Relaxed surfaces of Ca4IrIn (P-1)

Miller indices refer to the conventional cell with roughly a = 6.1 Å, b = 8.0 Å, c = 8.5 Å, alpha = 113.4°, beta = 102.5°, gamma = 98.4°. A slab's termination, or an adsorbate's site, needn't be the most stable one. Unless it was free, the lattice is the bulk crystal's, which may come from another functional.

A (01-1) slab with Ca8Ir2 beyond the crystal's formula (16 Ca, 2 In and 4 Ir atoms), relaxed in r2SCAN:
22
Lattice="6.0793 0 0 3.0557 8.5234 0 0 0 26.7784" pbc="T T F"
Ca 3.897 1.151 7.617
Ca 6.942 3.208 7.741
Ca 3.912 4.655 9.092
Ca 3.903 8.489 9.135
Ir 2.547 2.237 9.889
Ir 5.259 2.244 9.871
Ca 6.959 4.57 10.967
Ca 6.941 8.298 11.087
In 3.823 6.506 11.808
Ca 0.881 1.38 12.121
Ca 3.928 3.228 12.394
Ca 5.923 5.977 14.385
Ca 2.89 7.825 14.657
In 6.027 2.699 14.97
Ca 2.909 0.907 15.691
Ca 2.891 4.635 15.812
Ir 4.592 6.961 16.908
Ir 7.303 6.968 16.89
Ca 5.947 0.716 17.643
Ca 5.938 4.55 17.687
Ca 2.908 5.997 19.037
Ca 5.953 8.054 19.162

A (01-1) slab with Ca8Ir2 beyond the crystal's formula (32 Ca, 6 In and 8 Ir atoms), relaxed in r2SCAN:
46
Lattice="6.0793 0 0 0.0322 17.0469 0 0 0 26.7784" pbc="T T F"
Ca 0.955 9.654 7.565
Ca 3.939 1.143 7.651
Ca 0.898 3.233 7.772
Ca 4.013 11.767 7.755
In 4.104 15.003 8.389
Ca 0.986 13.265 9.029
Ca 3.94 4.637 9.12
Ca 3.977 8.471 9.093
Ca 0.912 16.904 9.068
Ir 2.268 10.707 9.849
Ir 2.541 2.257 9.919
Ir 5.327 2.267 9.9
Ir 5.723 10.692 9.875
Ca 0.904 4.539 11.02
Ca 0.924 8.245 11.041
Ca 3.992 13.036 10.966
Ca 3.929 16.844 11.044
In 3.828 6.484 11.804
In 0.711 15.009 11.867
Ca 0.901 1.33 12.123
Ca 4.006 9.849 12.086
Ca 3.948 3.199 12.39
Ca 0.952 11.718 12.402
Ca 5.902 6.006 14.388
Ca 2.851 14.534 14.376
Ca 2.87 7.875 14.656
Ca 5.877 16.403 14.693
In 3.092 11.244 14.912
In 6.022 2.721 14.975
Ca 2.847 0.96 15.737
Ca 5.954 9.408 15.735
Ca 2.867 4.667 15.759
Ca 5.89 13.217 15.812
Ir 1.23 6.948 16.86
Ir 4.524 6.938 16.879
Ir 1.535 15.545 16.929
Ir 4.159 15.56 16.903
Ca 5.873 0.734 17.686
Ca 5.91 4.568 17.659
Ca 2.891 9.348 17.71
Ca 2.817 12.988 17.749
In 5.779 11.249 18.389
Ca 2.873 5.972 19.007
Ca 5.869 14.485 19.023
Ca 5.911 8.062 19.128
Ca 2.848 16.598 19.214

A (01-1) slab with Ca10Ir2 beyond the crystal's formula (34 Ca, 6 In and 8 Ir atoms), relaxed in r2SCAN:
48
Lattice="6.0793 0 0 0.0322 17.0469 0 0 0 30.7433" pbc="T T F"
Ca 0.895 15.308 8.094
Ca 3.937 1.121 9.543
Ca 0.868 9.804 9.501
Ca 3.905 11.846 9.646
Ca 0.907 3.112 9.704
In 3.91 15.032 9.894
Ca 3.958 4.679 11.017
Ca 3.898 8.55 11.022
Ca 0.871 13.281 11.078
Ca 0.912 17.019 11.172
Ir 2.19 10.763 11.813
Ir 5.621 10.766 11.837
Ir 2.609 2.292 11.917
Ir 5.276 2.305 11.891
Ca 0.921 4.587 12.907
Ca 3.904 13.122 12.862
Ca 0.86 8.306 12.981
Ca 3.949 16.8 13.005
In 3.881 6.541 13.707
In 0.784 15.054 13.891
Ca 3.922 9.919 14.035
Ca 0.908 1.397 14.152
Ca 3.959 3.263 14.378
Ca 0.865 11.794 14.384
Ca 5.891 5.943 16.365
Ca 2.938 14.458 16.359
Ca 2.863 7.808 16.591
Ca 5.961 16.333 16.709
In 3.019 11.198 16.852
In 5.97 2.664 17.036
Ca 5.934 9.452 17.738
Ca 2.911 0.9 17.762
Ca 2.85 4.618 17.837
Ca 5.978 13.13 17.881
Ir 1.162 6.914 18.826
Ir 4.574 6.9 18.853
Ir 1.613 15.489 18.931
Ir 4.261 15.487 18.906
Ca 2.891 9.233 19.572
Ca 5.952 0.655 19.721
Ca 5.892 4.526 19.727
Ca 2.932 12.971 19.665
In 5.972 11.22 20.849
Ca 2.864 6.093 21.039
Ca 5.977 14.406 21.097
Ca 5.913 8.084 21.2
Ca 2.935 16.448 21.242
Ca 2.908 10.944 22.649

A (01-1) slab (16 Ca, 4 In and 4 Ir atoms), relaxed in r2SCAN:
24
Lattice="6.0793 0 0 3.0557 8.5234 0 0 0 26.7784" pbc="T T F"
Ca 4.018 1.067 7.598
Ca 7.075 3.216 7.781
In 7.21 6.434 8.397
Ca 4.042 4.713 9.044
Ca 4.002 8.348 9.052
Ir 2.677 2.176 9.908
Ir 5.328 2.198 9.872
Ca 7.03 4.476 10.986
Ca 6.992 8.264 11.038
In 3.726 6.453 11.872
Ca 0.946 1.286 12.084
Ca 3.977 3.187 12.411
Ca 5.873 6.018 14.368
Ca 8.904 7.919 14.695
In 6.125 2.752 14.907
Ca 2.858 0.941 15.741
Ca 2.82 4.729 15.793
Ir 4.522 7.007 16.907
Ir 7.173 7.029 16.871
Ca 5.848 0.857 17.727
Ca 5.809 4.492 17.734
In 2.64 2.771 18.381
Ca 2.775 5.989 18.997
Ca 5.832 8.138 19.18

A (01-1) slab with Ca2 beyond the crystal's formula (34 Ca, 8 In and 8 Ir atoms), relaxed in r2SCAN:
50
Lattice="9.0546 0 0 -4.1033 11.4453 0 0 0 30.7433" pbc="T T F"
Ca 3.355 9.913 8.117
Ca 0.33 2.348 9.516
Ca -1.781 8.181 9.527
Ca 3.359 0.214 9.715
Ca 1.274 6.036 9.674
In 6.516 0.981 10.139
In 4.194 7.402 10.094
Ca 3.743 3.642 10.957
Ca 7.185 4.869 10.987
Ca 1.615 9.317 11.138
Ca 5.144 10.607 11.107
Ir 1.847 1.578 11.844
Ir 0.917 4.029 11.827
Ir -0.307 7.229 11.838
Ir -1.166 9.735 11.919
Ca 4.567 0.741 12.906
Ca 8.058 1.993 12.949
Ca 2.505 6.4 12.878
Ca 5.97 7.649 12.953
In 5.342 4.342 13.825
In 3.235 10.113 13.906
Ca -0.504 5.338 14.041
Ca -2.563 11.067 14.063
Ca 2.328 3.132 14.375
Ca 0.208 8.85 14.412
Ca 5.626 2.152 16.332
Ca 3.507 7.87 16.368
Ca 6.338 5.664 16.702
Ca 4.294 11.38 16.68
In 2.6 0.889 16.837
In 0.492 6.66 16.919
Ca -0.135 3.353 17.79
Ca -2.224 9.009 17.794
Ca 1.268 10.261 17.837
Ca 3.329 4.603 17.865
Ir 7.001 1.267 18.824
Ir 6.142 3.773 18.905
Ir 4.918 6.974 18.916
Ir 3.987 9.424 18.899
Ca 0.69 0.395 19.636
Ca 4.219 1.686 19.605
Ca -1.35 6.133 19.756
Ca 2.091 7.36 19.786
In 1.641 3.6 20.649
In -0.682 10.021 20.605
Ca 2.475 10.788 21.028
Ca 4.561 4.966 21.069
Ca 7.616 2.821 21.216
Ca 5.504 8.654 21.228
Ca 2.479 1.089 22.627

A (01-1) slab with Ca2In3Ir beyond the crystal's formula (30 Ca, 10 In and 8 Ir atoms), relaxed in r2SCAN:
48
Lattice="6.0793 0 0 0.0322 17.0469 0 0 0 26.7784" pbc="T T F"
Ca 4.022 1.075 7.528
Ca 1.016 9.869 7.585
Ca 1.001 3.277 7.72
In 4.066 11.712 8.092
In 1.125 6.563 8.301
In 4.199 14.842 8.294
Ca 1.064 13.226 8.942
Ca 4.047 4.801 8.984
Ca 4.021 8.519 9.013
Ca 0.978 16.931 8.985
Ir 2.696 2.219 9.836
Ir 5.321 2.242 9.801
Ir 5.782 10.749 10.021
Ir 2.299 10.764 9.993
Ca 0.967 4.537 10.9
Ca 3.983 16.8 10.929
Ca 0.936 8.254 11.043
Ca 4.054 13.031 10.999
In 3.803 6.503 11.839
In 0.777 15.031 11.758
Ca 0.954 1.339 12.023
Ca 4.027 9.832 12.172
Ca 3.996 3.226 12.357
Ca 0.99 11.756 12.464
Ca 2.813 14.496 14.314
Ca 5.854 5.979 14.421
Ca 5.855 16.42 14.607
Ca 2.817 7.866 14.756
In 6.048 2.702 14.94
In 3.026 11.221 15.02
Ca 2.834 0.951 15.736
Ca 5.9 9.452 15.85
Ca 5.828 13.221 15.78
Ca 2.804 4.668 15.878
Ir 1.504 15.488 16.786
Ir 4.1 15.503 16.757
Ir 1.075 6.986 16.942
Ir 4.53 6.963 16.978
Ca 5.829 0.687 17.765
Ca 5.803 4.404 17.795
Ca 2.825 9.321 17.793
Ca 2.739 13.026 17.836
In 2.646 2.643 18.477
In 5.683 11.41 18.484
In 5.817 14.54 18.686
Ca 2.77 5.928 19.059
Ca 2.787 16.383 19.193
Ca 5.828 8.13 19.251

A (01-1) slab with Ca10Ir2 beyond the crystal's formula (34 Ca, 6 In and 8 Ir atoms), relaxed in r2SCAN:
48
Lattice="6.0793 0 0 0.0322 17.0469 0 0 0 26.7784" pbc="T T F"
Ca 0.956 6.459 7.103
Ca 1.003 10.115 7.441
Ca 3.959 0.985 7.772
Ca 0.923 2.864 7.798
Ca 4.052 11.981 7.788
In 4.15 15.024 8.657
Ca 4.025 8.535 8.787
Ca 3.974 4.571 8.937
Ca 1.016 13.345 9.203
Ca 0.926 16.838 9.356
Ir 2.359 10.795 9.814
Ir 5.715 10.782 9.83
Ir 2.594 2.202 10.034
Ir 5.304 2.206 10.003
Ca 0.988 8.271 10.734
Ca 0.924 4.587 10.808
Ca 4.011 13.007 11.141
Ca 3.919 16.866 11.273
In 3.989 6.503 11.586
Ca 4.05 9.755 11.931
In 0.579 14.994 12.095
Ca 0.898 1.45 12.297
Ca 3.95 3.313 12.422
Ca 0.97 11.64 12.361
Ca 5.9 5.892 14.356
Ca 2.833 14.612 14.417
Ca 2.873 7.755 14.482
In 3.224 11.258 14.683
Ca 5.832 16.497 14.847
In 5.861 2.703 15.193
Ca 5.964 9.386 15.505
Ca 5.872 13.245 15.637
Ca 2.783 0.934 16.045
Ca 2.847 4.618 15.97
Ir 1.177 7.003 16.745
Ir 4.546 6.999 16.776
Ir 4.168 15.47 16.949
Ir 1.444 15.457 16.965
Ca 2.877 9.414 17.423
Ca 2.787 12.907 17.576
Ca 5.876 4.634 17.841
Ca 5.825 0.67 17.992
In 5.733 11.228 18.122
Ca 2.848 6.341 18.98
Ca 5.891 8.22 19.007
Ca 5.83 14.271 18.99
Ca 2.8 16.137 19.338
Ca 2.815 2.746 19.675

A (01-1) slab with Ca14Ir4 beyond the crystal's formula (30 Ca, 4 In and 8 Ir atoms), relaxed in r2SCAN:
42
Lattice="9.0546 0 0 -4.1033 11.4453 0 0 0 26.7784" pbc="T T F"
Ca -1.595 8.08 7.646
Ca 3.245 0.348 7.722
Ca 1.334 5.645 7.709
Ca 1.539 9.184 8.98
Ca -1.557 4.593 9.081
Ca -3.816 10.84 9.054
Ca 3.798 3.536 9.18
Ir -0.073 6.977 9.81
Ir -1.129 9.884 9.82
Ir 1.991 1.513 10.044
Ir 1.104 3.973 10.073
Ca 2.666 6.349 10.909
Ca 6.219 7.645 10.902
Ca 4.741 0.65 10.959
Ca 8.256 1.953 11.264
In 3.394 10.004 11.663
In 5.598 4.111 11.772
Ca -2.417 11.019 12.142
Ca -0.328 5.296 12.198
Ca 0.298 8.75 12.188
Ca 2.48 3.054 12.476
Ca 3.355 7.948 14.303
Ca 5.537 2.252 14.59
Ca 6.163 5.706 14.581
Ca 4.149 11.429 14.637
In 0.237 6.891 15.007
In 2.44 0.999 15.116
Ca -2.422 9.049 15.514
Ca 1.094 10.352 15.819
Ca -0.385 3.357 15.876
Ca 3.168 4.653 15.87
Ir 4.73 7.029 16.705
Ir 3.844 9.489 16.735
Ir 6.964 1.118 16.958
Ir 5.907 4.025 16.968
Ca 2.036 7.466 17.599
Ca 0.596 0.162 17.724
Ca -1.664 6.409 17.698
Ca 4.296 1.818 17.799
Ca 7.43 2.923 19.132
Ca 4.501 5.357 19.069
Ca 2.589 10.654 19.057

A (01-1) slab with Ca2 beyond the crystal's formula (18 Ca, 4 In and 4 Ir atoms), relaxed in r2SCAN:
26
Lattice="6.0793 0 0 3.0557 8.5234 0 0 0 30.7433" pbc="T T F"
Ca 3.897 6.702 8.025
Ca 3.897 1.145 9.472
Ca 6.937 3.224 9.643
In 6.919 6.477 9.825
Ca 3.906 4.733 11.049
Ca 3.9 8.49 11.078
Ir 2.586 2.242 11.882
Ir 5.212 2.245 11.852
Ca 6.94 4.566 12.848
Ca 6.94 8.242 12.925
In 3.793 6.512 13.843
Ca 0.868 1.365 14.07
Ca 3.9 3.253 14.39
Ca 5.951 5.953 16.353
Ca 2.903 7.84 16.674
In 6.057 2.693 16.901
Ca 2.91 0.963 17.818
Ca 2.91 4.639 17.895
Ir 4.638 6.96 18.892
Ir 7.264 6.963 18.861
Ca 5.95 0.715 19.666
Ca 5.945 4.472 19.695
In 2.932 2.728 20.918
Ca 2.913 5.981 21.101
Ca 5.953 8.06 21.271
Ca 5.953 2.503 22.719

A (01-1) slab with Ca8Ir4 beyond the crystal's formula (32 Ca, 6 In and 10 Ir atoms), relaxed in r2SCAN:
48
Lattice="6.0793 0 0 0.0322 17.0469 0 0 0 26.7784" pbc="T T F"
Ca 4.203 1.349 7.555
Ca 4.072 11.516 7.763
Ca 1.042 8.901 7.9
Ca 1.266 3.783 8.013
In 4.215 14.986 8.193
Ca 1.043 13.185 8.896
Ca 1.165 17.037 8.889
Ca 4.291 4.887 9.235
Ca 3.972 8.379 9.317
Ir 1.903 6.417 9.506
Ir 2.869 2.246 9.911
Ir 5.521 2.306 9.861
Ir 2.268 10.725 9.903
Ir 5.769 10.677 9.96
Ca 4.021 13.055 10.828
Ca 4.146 16.806 10.883
Ca 1.102 4.48 11.27
Ca 0.824 8.25 11.282
In 0.952 15.024 11.658
In 3.537 6.493 11.935
Ca 1.11 1.239 11.998
Ca 3.966 9.97 12.221
Ca 4.155 3.097 12.419
Ca 0.951 11.807 12.397
Ca 5.696 6.108 14.359
Ca 2.852 14.445 14.381
Ca 5.917 16.282 14.557
In 0.234 2.712 14.844
Ca 2.661 7.966 14.781
In 2.851 11.228 15.12
Ca 2.947 0.955 15.497
Ca 2.669 4.725 15.509
Ca 5.736 9.446 15.895
Ca 5.862 13.197 15.95
Ir 4.113 15.575 16.819
Ir 4.329 6.899 16.917
Ir 0.902 6.959 16.867
Ir 1.535 15.527 16.876
Ir 1.868 2.788 17.272
Ca 5.878 0.826 17.461
Ca 5.56 4.319 17.544
Ca 2.638 9.215 17.89
Ca 2.76 13.067 17.882
In 5.667 11.266 18.586
Ca 2.505 5.422 18.765
Ca 2.729 0.304 18.878
Ca 5.81 14.736 19.015
Ca 5.648 7.856 19.223

A (01-1) slab with Ca6Ir2 beyond the crystal's formula (30 Ca, 6 In and 8 Ir atoms), relaxed in r2SCAN:
44
Lattice="6.0793 0 0 0.0322 17.0469 0 0 0 26.7784" pbc="T T F"
Ca 0.961 9.6 7.688
Ca 1.106 3.188 7.83
Ca 3.996 11.679 7.766
In 1.201 6.407 8.428
Ca 0.977 0.043 8.98
Ca 4.145 4.699 9.1
Ca 3.974 8.348 9.111
Ca 0.959 13.1 9.101
Ir 5.39 2.225 9.935
Ir 5.619 10.745 9.94
Ir 2.357 10.757 9.923
Ir 2.777 2.186 9.966
Ca 4.055 16.778 10.913
Ca 1.04 4.462 11.044
Ca 4.002 13.055 11.001
Ca 0.89 8.295 11.053
In 0.884 15.016 11.699
In 3.704 6.488 11.875
Ca 1.045 1.293 12.074
Ca 3.99 9.847 12.173
Ca 4.066 3.148 12.413
Ca 0.967 11.706 12.384
Ca 5.784 6.057 14.366
Ca 2.836 14.546 14.395
Ca 5.892 16.405 14.605
Ca 2.726 7.912 14.705
In 0.067 2.717 14.903
In 2.919 11.236 15.079
Ca 2.88 0.91 15.726
Ca 2.731 4.744 15.735
Ca 5.88 13.197 15.777
Ca 5.827 9.474 15.865
Ir 0.993 7.019 16.812
Ir 4.46 6.98 16.843
Ir 4.263 15.507 16.838
Ir 1.446 15.495 16.855
Ca 5.876 0.858 17.667
Ca 5.705 4.506 17.678
Ca 2.844 13.152 17.677
Ca 2.794 9.162 17.798
In 2.57 2.798 18.35
Ca 2.665 6.017 18.948
Ca 5.887 14.573 19.013
Ca 2.842 16.652 19.09

A (01-1) slab with Ca18Ir4 beyond the crystal's formula (34 Ca, 4 In and 8 Ir atoms), relaxed in r2SCAN:
46
Lattice="9.0546 0 0 -4.1033 11.4453 0 0 0 31.3109" pbc="T T F"
Ca 6.437 1.328 9.482
Ca 0.713 2.576 9.839
Ca -1.794 8.047 9.9
Ca 3.108 0.088 10.008
Ca 1.346 6.063 10.016
Ca -1.717 4.827 11.34
Ca 1.556 9.334 11.331
Ca 3.746 3.582 11.356
Ca 5.106 10.622 11.384
Ir -0.208 7.219 12.13
Ir 1.865 1.487 12.19
Ir 1.012 4.129 12.176
Ir -1.203 9.708 12.189
Ca 4.615 0.681 13.147
Ca 8.13 1.972 13.238
Ca 2.57 6.444 13.266
Ca 6.042 7.664 13.357
In 5.417 4.303 14.069
In 3.292 10.033 14.08
Ca -0.431 5.333 14.383
Ca -2.523 11.054 14.392
Ca 2.359 3.077 14.629
Ca 0.247 8.841 14.682
Ca 5.587 2.161 16.629
Ca 3.475 7.926 16.682
Ca 6.266 5.669 16.928
Ca 4.254 11.393 16.918
In 2.542 0.97 17.231
In 0.417 6.699 17.242
Ca -0.208 3.338 17.954
Ca 3.265 4.559 18.045
Ca -2.296 9.03 18.073
Ca 1.219 10.321 18.164
Ir 7.038 1.294 19.122
Ir 4.822 6.873 19.135
Ir 3.969 9.516 19.121
Ir 6.043 3.783 19.181
Ca 0.729 0.38 19.927
Ca 4.279 1.668 19.98
Ca -1.503 6.175 19.971
Ca 2.088 7.42 19.955
Ca 4.488 4.94 21.295
Ca 2.726 10.914 21.303
Ca 7.628 2.956 21.411
Ca 5.121 8.426 21.472
Ca -0.602 9.675 21.829

A (01-1) slab with Ca2In3Ir beyond the crystal's formula (14 Ca, 6 In and 4 Ir atoms), relaxed in r2SCAN:
24
Lattice="6.0793 0 0 3.0557 8.5234 0 0 0 26.7784" pbc="T T F"
Ca 4.044 1.392 7.522
In 7.097 3.261 8.039
In 7.21 6.475 8.229
Ca 4.088 4.789 8.88
Ca 0.969 0.045 8.963
Ir 2.736 2.277 9.949
Ir 5.33 2.291 9.92
Ca 7.084 4.585 10.93
Ca 7.033 8.284 10.945
In 3.878 6.553 11.743
Ca 0.978 1.365 12.114
Ca 4.024 3.275 12.405
Ca 5.826 5.93 14.374
Ca 8.872 7.841 14.664
In 5.973 2.652 15.036
Ca 2.817 0.921 15.834
Ca 2.766 4.62 15.848
Ir 7.114 6.928 16.829
Ir 4.521 6.914 16.859
Ca 5.825 0.637 17.816
Ca 5.763 4.416 17.899
In 2.64 2.73 18.55
In 2.753 5.944 18.739
Ca 5.806 7.813 19.256

A (01-1) slab with Ca12Ir2 beyond the crystal's formula (36 Ca, 6 In and 8 Ir atoms), relaxed in r2SCAN:
50
Lattice="6.0793 0 0 0.0322 17.0469 0 0 0 30.7433" pbc="T T F"
Ca 3.898 6.724 8.235
Ca 3.955 15.015 9.103
Ca 3.942 1.673 9.405
Ca 0.884 9.561 9.64
Ca 0.895 3.455 9.681
Ca 3.93 11.346 9.732
In 0.823 6.523 10.1
Ca 0.895 0.039 10.77
Ca 0.909 13.126 10.903
Ca 3.93 4.789 11.232
Ca 3.892 8.392 11.354
Ir 2.561 2.287 11.808
Ir 5.316 2.287 11.793
Ir 5.639 10.743 12.01
Ir 2.212 10.752 11.979
Ca 3.979 16.829 12.713
Ca 3.946 13.116 12.761
Ca 0.884 4.56 13.011
Ca 0.847 8.27 13.143
In 0.949 15.048 13.564
Ca 0.92 1.29 13.913
In 3.658 6.491 14.077
Ca 3.929 9.968 14.272
Ca 3.924 3.172 14.352
Ca 0.901 11.837 14.41
Ca 2.902 14.415 16.333
Ca 5.927 6.033 16.392
Ca 5.953 16.284 16.471
In 0.113 2.714 16.666
Ca 2.85 7.915 16.831
In 2.854 11.204 17.18
Ca 2.924 0.935 17.6
Ca 2.887 4.645 17.732
Ca 5.903 9.423 18.031
Ca 5.937 13.136 17.982
Ir 4.243 15.509 18.733
Ir 1.591 15.5 18.764
Ir 1.21 6.918 18.935
Ir 4.534 6.918 18.95
Ca 5.958 0.813 19.389
Ca 5.921 4.416 19.511
Ca 2.894 13.126 19.84
Ca 2.876 9.167 19.973
In 2.948 2.682 20.643
Ca 5.953 14.906 21.012
Ca 2.876 5.75 21.063
Ca 2.919 16.691 21.103
Ca 5.908 7.532 21.339
Ca 5.927 11.237 21.64
Ca 5.952 2.481 22.508

A (01-1) slab with Ca8Ir4 beyond the crystal's formula (32 Ca, 6 In and 10 Ir atoms), relaxed in r2SCAN:
48
Lattice="9.0546 0 0 -4.1033 11.4453 0 0 0 26.7784" pbc="T T F"
Ca -1.664 7.994 7.585
Ca 1.283 5.635 7.771
Ca -0.181 1.946 7.857
Ca 3.691 0.15 7.96
In 4.412 6.704 8.363
Ca 1.807 9.053 8.937
Ca 3.722 3.461 9.138
Ca 7.149 4.805 9.116
Ca 5.226 10.341 9.059
Ir 6.788 0.207 9.393
Ir 1.876 1.407 9.906
Ir 0.861 3.787 9.937
Ir -0.197 7.087 9.853
Ir -1.09 9.579 9.932
Ca 2.498 6.224 10.976
Ca 6.067 7.599 11.037
Ca 4.646 0.608 11.08
Ca 7.998 1.923 11.168
In 3.248 10.157 11.7
In 5.293 4.341 11.908
Ca -0.499 5.219 12.102
Ca -2.502 10.966 12.088
Ca 0.287 8.703 12.342
Ca 2.282 2.961 12.475
Ca 3.552 8.041 14.303
Ca 5.547 2.3 14.436
Ca 8.337 0.036 14.69
Ca 6.333 5.784 14.677
In 0.541 6.661 14.87
In 2.587 0.845 15.079
Ca -2.164 9.079 15.61
Ca -0.232 3.404 15.741
Ca 1.189 10.394 15.698
Ca 3.336 4.778 15.802
Ir 6.924 1.423 16.847
Ir 4.973 7.215 16.841
Ir 6.031 3.915 16.926
Ir 3.958 9.596 16.872
Ir -0.953 10.796 17.386
Ca 2.112 7.542 17.641
Ca 0.608 0.661 17.719
Ca -1.315 6.197 17.662
Ca 4.027 1.949 17.841
In 1.422 4.298 18.415
Ca 2.143 10.853 18.819
Ca -3.04 9.057 18.922
Ca 4.551 5.368 19.007
Ca 7.498 3.008 19.193
